Relaxed point defects in MnIr2 (C2/m)

Each is one defect in a periodic cell, named by the atoms that it adds and removes. Nearby atoms may have rearranged, and its site needn't be the most stable one. Unless it was free, the lattice is the bulk crystal's, which may come from another functional.

One Mn vacancy (Ir32Mn15, net moment 3.5 μB), relaxed in r2SCAN:
47
Lattice="1.5332 8.1863 -4.372 3.9356 -1.3942 8.7212 8.6245 1.3362 -4.3596" pbc="T T T"
Ir 6.991 8.148 -6.57
Ir 9.389 6.789 -6.546
Ir 8.621 2.669 -4.356
Mn 6.315 4.037 -4.364
Ir 8.611 5.422 -4.366
Mn 6.257 6.792 -4.369
Mn 10.917 6.81 -4.375
Ir 8.583 8.152 -4.372
Ir 7.851 1.335 -2.176
Ir 5.463 2.693 -2.201
Ir 10.222 2.671 -2.16
Ir 3.135 4.1 -2.161
Ir 7.828 4.067 -2.188
Ir 5.443 5.428 -2.219
Ir 10.198 5.429 -2.171
Ir 7.81 6.787 -2.201
Ir 10.183 8.164 -2.167
Ir 3.125 6.845 -2.145
Mn 4.72 1.285 0.002
Mn 9.357 1.356 0.011
Mn 2.286 2.67 -0.017
Ir 7.043 2.695 0.002
Mn 4.735 4.026 -0.006
Mn 9.35 4.082 -0.01
Ir 7.032 5.421 -0.013
Mn 11.822 5.384 -0.003
Mn 4.748 6.758 0.033
Mn 9.344 6.81 -0.032
Ir 3.888 2.676 2.139
Ir 8.642 5.447 2.148
Ir 3.865 -0.038 2.175
Ir 6.278 1.333 2.179
Ir 10.968 1.297 2.161
Ir 8.64 2.709 2.213
Ir 10.955 4.029 2.153
Ir 6.272 4.074 2.187
Ir 3.883 5.406 2.156
Ir 6.286 6.785 2.213
Ir 5.476 -0.03 4.346
Mn 10.244 -0.082 4.363
Mn 3.185 1.315 4.371
Mn 7.79 1.366 4.367
Ir 5.483 2.701 4.358
Mn 7.783 4.169 4.352
Ir 5.486 5.456 4.359
Ir 7.092 -0.03 6.511
Ir 4.716 1.315 6.547
